Relaxed surfaces of CoRhTe2Sc2 (P-4m2)

Miller indices refer to the conventional cell with roughly a = 4.4 Å, c = 6.2 Å. A slab's termination, or an adsorbate's site, needn't be the most stable one. Unless it was free, the lattice is the bulk crystal's, which may come from another functional.

A (100) slab (4 Co, 4 Rh, 8 Sc and 8 Te atoms), relaxed in r2SCAN with the first 12 atoms held:
24
Lattice="4.3391 0 0 0 6.1926 0 0 0 30.0869" pbc="T T F"
Co 0 0 11.789
Te 2.17 1.464 11.789
Sc 2.17 4.671 11.789
Sc 0 1.522 13.959
Rh 2.17 3.096 13.959
Te 0 4.729 13.959
Co 0 0 16.128
Te 2.17 1.464 16.128
Sc 2.17 4.671 16.128
Sc 0 1.522 18.298
Rh 2.17 3.096 18.298
Te 0 4.729 18.298
Te 2.17 1.588 7.269
Sc 2.17 4.824 7.565
Co 0 0.087 7.71
Sc 0 1.527 9.578
Rh 2.17 3.164 9.627
Te 0 4.723 9.651
Co 0 0.06 20.437
Te 2.17 1.433 20.445
Sc 2.17 4.645 20.514
Rh 2.17 3.073 22.449
Sc 0 1.583 22.507
Te 0 4.814 22.743

A (001) slab (6 Co, 6 Rh, 12 Sc and 12 Te atoms), relaxed in r2SCAN:
36
Lattice="6.1364 0 0 0 6.1364 0 0 0 33.4778" pbc="T T F"
Rh 3.068 0 7.825
Te 4.698 1.629 9.018
Te 1.439 4.507 9.018
Sc 1.573 1.496 9.094
Sc 4.564 4.641 9.094
Co 0 0 10.574
Co 3.068 3.068 10.574
Te 1.534 1.534 12.031
Sc 4.599 1.531 12.037
Sc 1.537 4.605 12.037
Te 4.602 4.603 12.031
Rh 3.068 0 13.644
Rh 0 3.068 13.64
Sc 1.534 1.534 15.223
Sc 4.602 4.602 15.223
Te 4.603 1.535 15.27
Te 1.534 4.602 15.27
Co 0 0 16.739
Co 3.068 3.068 16.739
Te 1.535 1.534 18.208
Te 4.602 4.603 18.208
Sc 4.602 1.534 18.255
Sc 1.534 4.602 18.255
Rh 3.068 0 19.838
Rh 0 3.068 19.834
Sc 1.531 1.537 21.441
Te 4.603 1.534 21.446
Te 1.534 4.602 21.446
Sc 4.605 4.599 21.441
Co 0 0 22.904
Co 3.068 3.068 22.904
Sc 4.641 1.573 24.384
Sc 1.496 4.564 24.384
Te 1.629 1.439 24.46
Te 4.507 4.698 24.46
Rh 0 3.068 25.653

A (112) slab (5 Co, 5 Rh, 10 Sc and 10 Te atoms), relaxed in r2SCAN:
30
Lattice="6.1364 0 0 0 8.718 0 0 0 23.7367" pbc="T T F"
Te 1.511 8.642 7.291
Te 1.431 4.469 7.434
Sc 4.54 4.426 7.645
Sc 4.532 8.696 7.617
Rh 3.079 2.19 7.685
Co 3.057 6.566 7.788
Sc 1.593 6.559 9.639
Rh 6.125 0.049 9.695
Sc 1.573 2.244 9.651
Te 4.654 2.281 9.749
Co 6.09 4.389 9.707
Te 4.672 6.517 9.675
Te 1.567 4.346 11.805
Te 1.567 0.132 11.932
Sc 4.624 0.088 11.878
Co 3.121 2.239 11.868
Sc 4.624 4.391 11.859
Rh 3.103 6.598 11.868
Co 6.09 0.09 14.029
Te 4.654 2.197 13.987
Rh 6.125 4.429 14.041
Sc 1.573 2.234 14.086
Sc 1.593 6.637 14.097
Te 4.672 6.679 14.061
Co 3.057 6.63 15.948
Sc 4.54 0.052 16.091
Rh 3.079 2.289 16.052
Sc 4.532 4.5 16.12
Te 1.431 0.009 16.303
Te 1.511 4.554 16.445

A (113) slab (12 Co, 12 Rh, 24 Sc and 24 Te atoms), relaxed in r2SCAN:
72
Lattice="6.1364 0 0 0 22.1877 0 0 0 25.1761" pbc="T T F"
Rh 6.077 21.665 7.676
Te 4.384 1.509 7.755
Te 1.407 12.456 7.896
Sc 1.387 1.344 8.039
Sc 4.474 12.427 8.162
Te 4.554 5.594 8.492
Te 1.571 16.596 8.523
Co 6.08 3.478 8.583
Co 3.102 14.441 8.607
Sc 1.437 5.531 8.818
Sc 4.607 16.598 8.833
Rh 0.013 7.711 9.322
Rh 3.171 18.689 9.326
Sc 1.529 9.95 9.624
Te 4.558 9.912 9.626
Te 1.598 20.921 9.569
Sc 4.643 21.036 9.591
Co 3.024 0.91 10.033
Co 6.079 11.987 10.083
Te 1.584 3.001 10.409
Sc 4.635 3.035 10.359
Sc 1.593 14.121 10.432
Te 4.677 14.101 10.497
Rh 3.034 5.212 10.875
Rh 0.027 16.259 10.91
Sc 4.637 7.323 11.284
Sc 1.654 18.394 11.298
Te 1.579 7.409 11.366
Te 4.733 18.49 11.382
Co 3.05 9.459 11.738
Co 0.084 20.545 11.727
Sc 1.575 0.439 12.079
Te 4.655 0.455 12.058
Te 1.549 11.555 12.123
Sc 4.602 11.547 12.164
Rh 0.028 2.652 12.566
Rh 3.097 13.721 12.61
Sc 1.534 4.826 13.012
Te 4.617 4.818 13.053
Te 1.587 15.918 13.118
Sc 4.643 15.934 13.097
Co 6.118 6.914 13.438
Co 3.152 18.016 13.449
Te 4.647 8.963 13.81
Te 1.664 20.07 13.794
Sc 1.569 9.05 13.892
Sc 4.722 20.166 13.879
Rh 3.095 0.113 14.266
Rh 6.102 11.161 14.301
Te 1.609 2.271 14.679
Sc 4.661 2.252 14.744
Sc 1.567 13.338 14.817
Te 4.652 13.371 14.767
Co 3.011 4.386 15.093
Co 6.092 15.462 15.143
Sc 4.597 6.423 15.552
Te 1.49 6.461 15.55
Sc 1.575 17.525 15.585
Te 4.666 17.64 15.607
Rh 0.102 19.872 15.85
Rh 3.081 8.661 15.854
Sc 1.539 21.963 16.343
Sc 4.505 10.842 16.358
Co 0.033 1.932 16.569
Co 3.011 12.895 16.593
Te 1.486 10.779 16.684
Te 4.639 21.965 16.653
Sc 1.406 3.946 17.014
Sc 4.455 15.028 17.137
Te 4.475 3.916 17.28
Te 1.315 14.864 17.421
Rh 3.009 16.896 17.5
